Relaxed structures from a DFT study of W substituting for Ni at the Σ5 (310)[001] symmetric tilt grain boundary in CsCl-type NiAl

They can include metastable forms and reference structures, such as a clean host or a free molecule. Learned potentials proposed many of the starting structures, and made any amorphous part.

A bicrystal and its third vector (Al84Ni83W), relaxed in r2SCAN:
168
Lattice="8.5913 0 0 0 9.056 0 0 0 26.2196" pbc="T T T"
Ni 0.002 0.999 0.001
Ni 2.868 1.004 0.001
Ni 5.728 1.004 0.001
Al 1.433 5.389 0.001
Al 4.298 5.39 0.001
Al 7.162 5.389 0.001
Ni 0.002 7.189 1.181
Ni 2.866 7.187 1.183
Ni 5.729 7.187 1.183
Al 1.433 2.702 1.273
Al 4.298 2.705 1.272
Al 7.163 2.702 1.273
Al 1.434 9.047 1.854
Al 4.298 9.047 1.852
Al 7.161 9.047 1.854
Ni 0.002 4.565 2.004
Ni 2.864 4.565 2.004
Ni 5.731 4.565 2.004
Al 1.434 6.33 2.917
Al 4.298 6.329 2.919
Al 7.161 6.33 2.917
Ni 0.002 1.758 2.964
Ni 2.867 1.76 2.961
Ni 5.728 1.76 2.961
Ni 0.002 8.161 3.741
Ni 2.865 8.162 3.739
Ni 5.731 8.162 3.739
Al 1.433 3.615 3.847
Al 4.298 3.617 3.845
Al 7.162 3.615 3.847
Al 1.433 0.882 4.729
Al 4.298 0.882 4.73
Al 7.162 0.882 4.729
Ni 0.002 5.423 4.727
Ni 2.863 5.427 4.738
Ni 5.732 5.427 4.738
Al 1.43 7.25 5.597
Al 4.298 7.252 5.592
Al 7.165 7.25 5.597
Ni 0.002 2.689 5.67
Ni 2.864 2.694 5.664
Ni 5.731 2.694 5.664
Al 1.428 4.518 6.547
Al 4.298 4.513 6.544
Al 7.167 4.518 6.547
Ni 2.861 9.047 6.519
Ni 5.734 9.047 6.519
Ni 0.002 9.05 6.524
Ni 2.865 6.338 7.406
Ni 5.73 6.338 7.406
Ni 0.002 6.351 7.427
Al 1.438 1.787 7.471
Al 4.298 1.792 7.462
Al 7.157 1.787 7.471
Al 1.434 8.159 8.332
Al 4.298 8.162 8.31
Al 7.161 8.159 8.332
Ni 0.002 3.595 8.368
Ni 2.861 3.604 8.36
Ni 5.734 3.604 8.36
Al 1.427 5.417 9.248
Al 4.298 5.394 9.24
Al 7.168 5.417 9.248
Ni 0.002 0.909 9.294
Ni 2.895 0.903 9.306
Ni 5.701 0.903 9.306
Ni 2.897 7.241 10.065
Ni 5.698 7.241 10.065
Ni 0.002 7.291 10.139
Al 1.439 2.705 10.184
Al 4.298 2.728 10.192
Al 7.156 2.705 10.184
Ni 0.002 4.445 11.111
Ni 2.843 4.486 11.123
Ni 5.752 4.486 11.123
Al 1.516 9.045 11.08
Al 7.08 9.045 11.08
Al 4.298 9.036 11.188
Al 1.435 6.375 11.829
Al 4.298 6.352 11.829
Al 7.16 6.375 11.829
Ni 0.002 1.754 11.918
Ni 2.878 1.834 11.924
Ni 5.717 1.834 11.924
Al 1.412 3.611 13.11
Al 7.183 3.611 13.11
Al 4.298 3.651 13.11
Ni 2.922 8.114 13.11
Ni 5.674 8.114 13.11
W 0.002 8.352 13.11
Ni 0.002 1.754 14.302
Ni 2.879 1.834 14.296
Ni 5.717 1.834 14.296
Al 1.435 6.375 14.392
Al 4.298 6.352 14.392
Al 7.16 6.375 14.392
Al 4.298 9.036 15.033
Ni 0.002 4.445 15.11
Ni 2.843 4.486 15.097
Ni 5.753 4.486 15.097
Al 1.516 9.045 15.141
Al 7.08 9.045 15.141
Al 1.439 2.705 16.036
Al 4.298 2.728 16.029
Al 7.156 2.705 16.036
Ni 0.002 7.291 16.082
Ni 2.897 7.241 16.155
Ni 5.698 7.241 16.155
Ni 0.002 0.909 16.927
Ni 2.895 0.903 16.915
Ni 5.701 0.903 16.915
Al 1.427 5.417 16.973
Al 4.298 5.394 16.981
Al 7.168 5.417 16.973
Ni 0.002 3.595 17.853
Ni 2.861 3.604 17.861
Ni 5.735 3.604 17.861
Al 1.434 8.159 17.888
Al 4.298 8.162 17.911
Al 7.161 8.159 17.888
Al 1.438 1.787 18.75
Al 7.157 1.787 18.75
Al 4.298 1.792 18.759
Ni 2.865 6.338 18.815
Ni 5.73 6.338 18.815
Ni 0.002 6.351 18.794
Al 1.428 4.518 19.674
Al 4.298 4.513 19.677
Al 7.167 4.518 19.674
Ni 2.861 9.047 19.701
Ni 5.734 9.047 19.701
Ni 0.002 9.05 19.696
Ni 0.002 2.689 20.551
Ni 2.864 2.694 20.557
Ni 5.731 2.694 20.557
Al 1.43 7.25 20.624
Al 4.298 7.252 20.628
Al 7.165 7.25 20.624
Al 1.433 0.882 21.491
Al 4.298 0.882 21.49
Al 7.162 0.882 21.491
Ni 0.002 5.423 21.494
Ni 2.863 5.427 21.482
Ni 5.732 5.427 21.482
Al 1.434 3.615 22.373
Al 4.298 3.617 22.375
Al 7.162 3.615 22.373
Ni 0.002 8.161 22.48
Ni 2.865 8.162 22.481
Ni 5.731 8.162 22.481
Ni 0.002 1.758 23.257
Ni 2.867 1.76 23.259
Ni 5.729 1.76 23.259
Al 1.434 6.33 23.304
Al 4.298 6.33 23.302
Al 7.162 6.33 23.304
Ni 0.002 4.565 24.216
Ni 2.865 4.565 24.217
Ni 5.731 4.565 24.217
Al 1.434 9.047 24.367
Al 4.298 9.047 24.369
Al 7.161 9.047 24.367
Al 1.433 2.702 24.948
Al 4.298 2.705 24.949
Al 7.163 2.702 24.948
Ni 0.002 7.189 25.039
Ni 2.866 7.187 25.038
Ni 5.73 7.187 25.038

A bicrystal and its third vector (Al28Ni27W), relaxed in r2SCAN:
56
Lattice="2.8638 0 0 0 9.056 -0.0001 -0.0002 -0.0003 26.36" pbc="T T T"
Ni 0.001 0.999 0.001
Al 1.433 5.397 0.001
Ni 0.001 7.197 1.183
Al 1.433 2.704 1.27
Al 1.433 9.054 1.86
Ni 0.001 4.573 2
Al 1.433 6.336 2.918
Ni 0.001 1.765 2.963
Al 1.433 3.624 3.837
Ni 0.001 8.163 3.754
Al 1.433 0.888 4.728
Ni 0.001 5.427 4.734
Ni 0.001 2.706 5.643
Al 1.433 7.246 5.609
Ni 0.001 9.05 6.515
Al 1.433 4.521 6.553
Al 1.433 1.813 7.443
Ni 0.001 6.335 7.434
Al 1.433 8.161 8.328
Ni 0.001 3.616 8.377
Ni 0.001 0.951 9.254
Al 1.433 5.411 9.277
Ni 0.001 7.256 10.127
Al 1.433 2.732 10.206
Al 1.433 0.027 11.003
Ni 0.001 4.46 11.193
Al 1.433 6.368 11.871
Ni 0.001 1.803 11.975
Al 1.433 3.614 13.181
W 0.001 8.395 13.181
Ni 0.001 1.801 14.386
Al 1.433 6.367 14.49
Ni 0.001 4.458 15.168
Al 1.433 0.025 15.359
Al 1.433 2.731 16.156
Ni 0.001 7.254 16.234
Ni 0.001 0.949 17.107
Al 1.433 5.409 17.084
Ni 0.001 3.614 17.984
Al 1.433 8.159 18.034
Al 1.433 1.811 18.918
Ni 0.001 6.334 18.928
Al 1.433 4.519 19.808
Ni 0.001 9.048 19.846
Ni 0.001 2.704 20.718
Al 1.433 7.244 20.753
Al 1.433 0.886 21.633
Ni 0.001 5.425 21.628
Al 1.433 3.623 22.524
Ni 0.001 8.162 22.607
Ni 0.001 1.764 23.398
Al 1.433 6.335 23.443
Ni 0.001 4.571 24.361
Al 1.433 9.052 24.501
Al 1.433 2.703 25.091
Ni 0.001 7.196 25.178
